Relaxed surfaces of Ni5N (I4/m)

Miller indices refer to the conventional cell with roughly a = 5.7 Å, c = 3.7 Å. A slab's termination, or an adsorbate's site, needn't be the most stable one. Unless it was free, the lattice is the bulk crystal's, which may come from another functional.

A (100) slab (5 N and 25 Ni atoms), relaxed in r2SCAN:
30
Lattice="3.6868 0 0 0 5.6958 0 0 0 27.5588" pbc="T T F"
Ni 0 3.253 7.161
Ni 1.843 1.79 7.639
N 1.843 0.04 8.018
Ni 0 5.684 7.991
Ni 1.843 4.001 8.549
Ni 0 2.282 9.219
Ni 1.843 0.493 9.803
Ni 0 4.597 10.381
Ni 1.843 2.843 10.921
N 0 2.851 10.956
Ni 0 1.081 11.456
Ni 1.843 5.165 12.02
Ni 0 3.383 12.692
Ni 1.843 1.755 13.243
Ni 0 0 13.779
N 1.843 0 13.779
Ni 1.843 3.941 14.316
Ni 0 2.313 14.867
Ni 1.843 0.53 15.538
Ni 0 4.615 16.103
N 0 2.845 16.603
Ni 1.843 2.853 16.637
Ni 0 1.099 17.178
Ni 1.843 5.203 17.756
Ni 0 3.414 18.34
Ni 1.843 1.695 19.01
N 1.843 5.656 19.541
Ni 0 0.012 19.568
Ni 1.843 3.906 19.92
Ni 0 2.443 20.398

A (001) slab (6 N and 30 Ni atoms), relaxed in r2SCAN:
36
Lattice="5.6958 0 0 0 5.6958 0 0 0 23.197" pbc="T T F"
N 0 0 6.817
Ni 2.848 2.848 7.027
Ni 3.977 0.524 7.081
Ni 0.524 1.718 7.081
Ni 5.172 3.977 7.081
Ni 1.718 5.172 7.081
Ni 0 0 8.843
Ni 2.328 1.096 8.838
Ni 4.6 2.328 8.838
N 2.848 2.848 8.794
Ni 1.096 3.367 8.838
Ni 3.367 4.6 8.838
N 0 0 10.682
Ni 3.946 0.527 10.682
Ni 0.527 1.75 10.682
Ni 2.848 2.848 10.672
Ni 5.169 3.946 10.682
Ni 1.75 5.169 10.682
Ni 0 0 12.525
Ni 2.321 1.098 12.515
Ni 4.598 2.321 12.515
N 2.848 2.848 12.515
Ni 1.098 3.374 12.515
Ni 3.374 4.598 12.515
N 0 0 14.403
Ni 3.944 0.519 14.359
Ni 0.519 1.752 14.359
Ni 2.848 2.848 14.354
Ni 5.176 3.944 14.359
Ni 1.752 5.176 14.359
Ni 2.324 1.13 16.116
Ni 4.566 2.324 16.116
Ni 1.13 3.372 16.116
Ni 3.372 4.566 16.116
Ni 0 0 16.17
N 2.848 2.848 16.38

A (110) slab (8 N and 40 Ni atoms), relaxed in r2SCAN:
48
Lattice="3.6868 0 0 0 8.0551 0 0 0 30.0903" pbc="T T F"
N 1.843 0.124 7.108
Ni 0 8.043 7.204
Ni 1.843 1.66 7.953
Ni 0 5.504 8.023
Ni 1.843 7.071 8.521
Ni 0 3.164 8.572
Ni 1.843 4.767 9.31
Ni 0 0.913 9.462
Ni 0 6.458 10.134
Ni 1.843 2.411 10.188
Ni 0 4.05 10.975
N 1.843 4.034 11.022
Ni 1.843 8.048 11.011
N 0 8.052 11.042
Ni 0 1.62 11.909
Ni 1.843 5.646 11.862
Ni 1.843 3.173 12.634
Ni 0 7.176 12.637
Ni 1.843 0.868 13.431
Ni 0 4.882 13.418
Ni 0 2.412 14.19
Ni 1.843 6.435 14.179
N 0 4.035 15.046
Ni 1.843 4.031 15.048
N 1.843 8.048 15.045
Ni 0 8.052 15.042
Ni 1.843 1.616 15.9
Ni 0 5.647 15.911
Ni 0 3.16 16.66
Ni 1.843 7.201 16.672
Ni 0 0.854 17.456
Ni 1.843 4.907 17.453
Ni 1.843 2.408 18.181
Ni 0 6.436 18.228
N 1.843 4.03 19.048
Ni 0 4.034 19.079
N 0 8.049 19.068
Ni 1.843 8.033 19.116
Ni 0 1.617 19.902
Ni 1.843 5.625 19.956
Ni 1.843 3.114 20.628
Ni 0 7.316 20.78
Ni 1.843 0.863 21.518
Ni 0 5.011 21.57
Ni 0 2.367 22.137
Ni 1.843 6.579 22.068
Ni 1.843 4.039 22.887
N 0 3.904 22.982

A (121) slab (10 N and 50 Ni atoms), relaxed in r2SCAN:
60
Lattice="6.7849 0 0 2.7782 8.4118 0 0 0 24.4585" pbc="T T F"
N 5.778 1.193 7.217
Ni 9.532 8.364 7.945
Ni 4.332 0.75 8.02
Ni 1.987 1.543 8.098
Ni 6.241 2.6 8.069
Ni 3.936 3.429 8.132
Ni 8.088 4.289 8.127
Ni 5.782 5.024 8.129
Ni 3.303 5.797 8.052
Ni 7.607 6.649 8.144
Ni 5.334 7.508 8.109
N 2.358 3.09 8.94
N 3.784 7.243 9.01
Ni 5.88 1.138 10.138
Ni 3.393 1.94 10.144
Ni 0.946 2.724 10.105
Ni 5.361 3.607 10.111
Ni 2.322 6.928 10.12
Ni 6.75 7.81 10.086
Ni 1.437 0.227 10.157
Ni 2.821 4.433 10.18
Ni 7.235 5.361 10.158
Ni 4.749 6.153 10.195
N 4.409 0.806 11.167
N 5.777 5.012 11.21
Ni 2.928 0.436 12.192
Ni 0.566 1.312 12.15
Ni 2.482 3.062 12.23
Ni 6.785 3.857 12.229
Ni 4.302 4.651 12.229
Ni 1.949 5.524 12.178
Ni 8.174 8.063 12.229
Ni 4.836 2.189 12.28
Ni 6.219 6.401 12.308
Ni 3.857 7.277 12.267
N 1.008 2.701 13.249
N 2.376 6.908 13.292
Ni 4.463 0.786 14.338
Ni 2.036 1.561 14.263
Ni 6.335 2.352 14.301
Ni 3.964 3.281 14.279
Ni 1.424 4.107 14.347
Ni 3.392 5.773 14.315
Ni 7.69 6.576 14.321
Ni 5.348 7.487 14.301
Ni 5.839 4.99 14.354
Ni 2.813 8.315 14.373
N 3.001 0.471 15.449
N 4.427 4.624 15.518
Ni 1.45 0.205 16.349
Ni 5.963 1.065 16.314
Ni 1.003 2.689 16.329
Ni 5.481 3.425 16.332
Ni 2.849 4.285 16.326
Ni 3.481 1.916 16.406
Ni 7.329 5.113 16.39
Ni 4.798 6.17 16.36
Ni 2.453 6.963 16.438
Ni 6.817 7.762 16.513
N 7.792 6.521 17.242

A (310) slab (6 N and 30 Ni atoms), relaxed in r2SCAN:
36
Lattice="3.6868 0 0 1.8434 9.0059 0 0 0 23.0914" pbc="T T F"
Ni 3.687 3.608 7.049
N 1.843 7.234 6.965
Ni 3.687 0.039 7.146
Ni 1.843 1.726 7.143
Ni 1.843 5.418 7.089
Ni 3.687 7.234 7.085
Ni 1.843 0.064 8.831
Ni 3.687 1.759 8.807
Ni 1.843 3.594 8.849
N 3.687 3.603 8.832
Ni 1.843 7.171 8.839
Ni 3.687 5.436 8.886
Ni 1.843 5.469 10.593
Ni 3.687 7.175 10.58
Ni 1.843 1.825 10.711
Ni 3.687 3.551 10.675
Ni 1.843 8.988 10.654
N 3.687 9.001 10.672
Ni 3.687 1.853 12.416
Ni 1.843 3.578 12.38
N 1.843 5.409 12.419
Ni 3.687 5.422 12.437
Ni 1.843 7.234 12.512
Ni 3.687 8.94 12.498
Ni 1.843 1.809 14.243
Ni 1.843 8.973 14.206
N 3.687 1.801 14.26
Ni 3.687 3.645 14.285
Ni 1.843 5.339 14.26
Ni 3.687 7.238 14.252
Ni 1.843 3.678 15.949
Ni 3.687 5.365 15.946
Ni 3.687 1.796 16.043
Ni 1.843 7.176 16.006
Ni 3.687 8.991 16.003
N 3.687 7.176 16.126
